Relaxed surfaces of NaMo2O5 (P-1)

Miller indices refer to the conventional cell with roughly a = 4.0 Å, b = 7.9 Å, c = 12.3 Å, alpha = 99.3°, beta = 92.3°, gamma = 90.0°. A slab's termination, or an adsorbate's site, needn't be the most stable one. Unless it was free, the lattice is the bulk crystal's, which may come from another functional.

A (001) slab (8 Mo, 4 Na and 20 O atoms), relaxed in r2SCAN:
32
Lattice="3.975 0 0 0.0115 7.8565 0 0 0 25.1338" pbc="T T F"
O 0.693 6.077 7.363
O 0.598 1.663 7.624
Na 2.869 7.825 7.695
Na 2.868 3.48 7.792
Mo 0.864 5.739 9.059
O 2.732 5.703 9.099
O 0.803 3.796 9.224
Mo 0.886 1.77 9.427
O 2.703 1.761 9.456
O 0.79 7.62 9.63
O 0.652 5.626 11.226
Mo 0.669 3.586 11.401
O 0.606 1.543 11.483
O 2.65 3.642 11.458
Mo 0.672 7.488 11.779
O 2.637 7.487 11.76
O 0.225 3.534 13.374
Mo 2.19 3.533 13.355
O 2.244 1.622 13.651
O 0.211 7.379 13.675
Mo 2.193 7.435 13.733
O 2.21 5.395 13.907
O 2.071 3.4 15.504
O 0.147 1.403 15.677
Mo 1.964 1.394 15.707
O 2.058 7.225 15.91
O 0.129 5.318 16.034
Mo 1.998 5.281 16.074
Na 3.969 7.541 17.341
Na 3.967 3.196 17.439
O 2.252 1.501 17.51
O 2.169 4.944 17.77
